Relaxed structures: In0.375Ga0.625Sb/In0.5625Ga0.4375Sb on In0.125Al0.875Sb(001)

Each layer is strained to the substrate's lattice, and an alloy is one quasirandom cell.

Bulk In0.5625Ga0.4375Sb, strained in its (001) plane (7 Ga, 9 In and 16 Sb atoms), relaxed in r2SCAN+rVV10:
32
Lattice="8.7823 0 0 0 8.7823 0 0 0 12.9505" pbc="T T T"
Ga 4.436 4.431 0.863
In 8.752 4.425 0.857
In 4.428 8.747 0.863
In 8.741 8.736 0.864
Sb 2.288 4.489 2.4
Sb 6.507 4.394 2.511
Sb 2.193 8.674 2.537
Sb 6.584 0.004 2.648
In 2.208 2.241 4.07
Ga 6.569 2.249 4.082
Ga 2.211 6.528 4.065
Ga 6.571 6.54 4.074
Sb 0 6.487 5.561
Sb 4.391 6.502 5.585
Sb 4.489 2.286 5.691
Sb 8.68 2.294 5.667
Ga 4.424 4.431 7.225
Ga 8.747 4.428 7.223
In 4.426 8.75 7.236
In 8.74 8.748 7.236
Sb 2.196 4.397 8.678
Sb 6.583 4.489 8.791
Sb 2.204 0.007 8.883
Sb 6.57 8.68 8.996
In 2.223 2.266 10.497
In 6.563 2.252 10.499
In 2.22 6.528 10.494
Ga 6.565 6.523 10.493
Sb 8.681 6.568 12.049
Sb 4.495 6.484 12.143
Sb 0.003 2.199 12.166
Sb 4.394 2.302 12.261

A superlattice of the two layers (26 Ga, 22 In and 48 Sb atoms), relaxed in r2SCAN:
96
Lattice="8.7823 0 0 0 8.7823 0 0 0 38.3966" pbc="T T T"
Ga 4.403 4.443 0.721
Ga 8.767 4.456 0.709
Ga 4.407 8.72 0.738
In 8.771 8.731 0.729
Sb 2.194 4.478 2.208
Sb 6.586 4.5 2.237
Sb 2.298 8.688 2.322
Sb 6.487 8.669 2.351
In 2.236 2.23 3.878
In 6.547 2.23 3.876
Ga 2.233 6.544 3.874
Ga 6.554 6.544 3.912
Sb 0.01 6.578 5.354
Sb 0 2.187 5.516
Sb 4.384 6.483 5.471
Sb 4.392 2.3 5.635
In 0.003 4.428 7.149
Ga 4.389 4.434 7.163
In 0.003 8.729 7.153
In 4.389 8.742 7.155
Sb 2.291 4.408 8.771
Sb 6.493 4.409 8.768
Sb 2.197 8.774 8.879
Sb 6.587 8.773 8.876
Ga 2.228 2.232 10.326
Ga 6.556 2.232 10.326
Ga 2.227 6.557 10.325
Ga 6.556 6.557 10.325
Sb 0.003 2.299 11.802
Sb 0.001 6.496 11.767
Sb 4.39 2.198 11.898
Sb 4.391 6.582 11.861
Ga 0.004 4.423 13.385
Ga 4.389 4.415 13.39
In 0.005 8.767 13.401
Ga 4.389 8.755 13.387
Sb 2.199 4.466 14.902
Sb 6.586 4.456 14.889
Sb 2.306 8.7 15.002
Sb 6.479 8.708 14.988
Ga 2.239 6.551 16.544
Ga 6.549 6.55 16.506
In 2.243 2.223 16.582
In 6.541 2.223 16.581
Sb 8.766 6.595 17.974
Sb 4.415 6.491 18.111
Sb 0.001 2.167 18.213
Sb 4.393 2.297 18.351
Ga 4.414 4.467 19.834
In 8.763 4.457 19.77
In 4.412 8.715 19.844
In 8.756 8.695 19.838
Sb 6.518 4.426 21.448
Sb 2.27 4.498 21.372
Sb 2.191 8.665 21.529
Sb 6.585 8.766 21.605
In 2.202 2.244 23.037
Ga 6.573 2.258 23.014
Ga 2.206 6.523 23.052
Ga 6.575 6.539 23.052
Sb 8.779 6.49 24.545
Sb 4.497 2.287 24.643
Sb 8.671 2.295 24.628
Sb 4.393 6.499 24.561
Ga 4.426 4.424 26.193
Ga 8.743 4.424 26.192
In 4.429 8.755 26.208
In 8.737 8.754 26.212
Sb 2.195 4.396 27.647
Sb 6.583 4.484 27.763
Sb 2.203 0.011 27.859
Sb 6.57 8.68 27.976
In 2.22 2.273 29.474
In 6.569 2.255 29.477
In 2.214 6.525 29.47
Ga 6.567 6.515 29.469
Sb 8.677 6.549 31.039
Sb 4.495 6.48 31.116
Sb 0.004 2.213 31.152
Sb 4.395 2.307 31.229
Ga 4.438 4.428 32.791
In 8.745 4.419 32.831
In 8.733 8.738 32.779
In 4.433 8.752 32.772
Sb 2.309 4.489 34.35
Sb 2.195 8.676 34.434
Sb 6.479 4.382 34.479
Sb 6.58 0.018 34.565
In 2.228 2.219 35.992
Ga 2.237 6.553 35.985
Ga 6.552 6.563 35.996
Ga 6.54 2.228 36.061
Sb 0.005 6.496 37.434
Sb 4.392 6.587 37.547
Sb 8.703 2.297 37.585
Sb 4.457 2.185 37.699
